Relaxed structures: Fm-3m Xe(111) on P-3m1 CaMg2As2(0001)

1 cell of Xe(111) on 1 of CaMg2As2(0001), with [01-1] along [11-20]; the film is strained by +0.2% and +0.2% in the plane and +0.1% along its normal. The learned potential PET-MAD placed the film on the substrate, for up to three pairs of terminations. DFT then relaxed up to 6 Å on each side of the interface, with the rest of the substrate held and the rest of the film rigid, and the same atoms of each slab alone.

The interface (As6Ca3Mg6Xe6), relaxed in r2SCAN+rVV10:
21
Lattice="4.3354 0 0 -2.1677 3.7546 0 0 0 53.76" pbc="T T F"
Mg 2.165 1.256 6.754
As -0.002 2.506 7.373
Ca 0.004 0.004 9.208
As 2.168 1.251 10.955
Mg 0 2.503 11.774
Mg 2.168 1.252 13.676
As 0 2.503 14.494
Ca 0 0 16.274
As 2.168 1.252 18.054
Mg 0 2.503 18.873
Mg 2.168 1.252 20.775
As 0 2.502 21.586
Ca 2.17 3.751 23.341
As 2.165 1.244 25.166
Mg -0.002 2.497 25.777
Xe -0.014 2.504 29.149
Xe 2.165 3.687 32.671
Xe 2.176 1.189 36.247
Xe 0.008 2.441 39.785
Xe 2.17 3.682 43.392
Xe 2.181 1.176 47.006

The strained slab of Fm-3m Xe(111) alone (Xe6), relaxed in r2SCAN+rVV10:
6
Lattice="4.3354 0 0 -2.1677 3.7546 0 0 0 32" pbc="T T F"
Xe -0.001 2.433 7.01
Xe 2.164 3.692 10.624
Xe 2.176 1.189 14.231
Xe 0.008 2.441 17.769
Xe 2.17 3.682 21.377
Xe 2.181 1.176 24.99
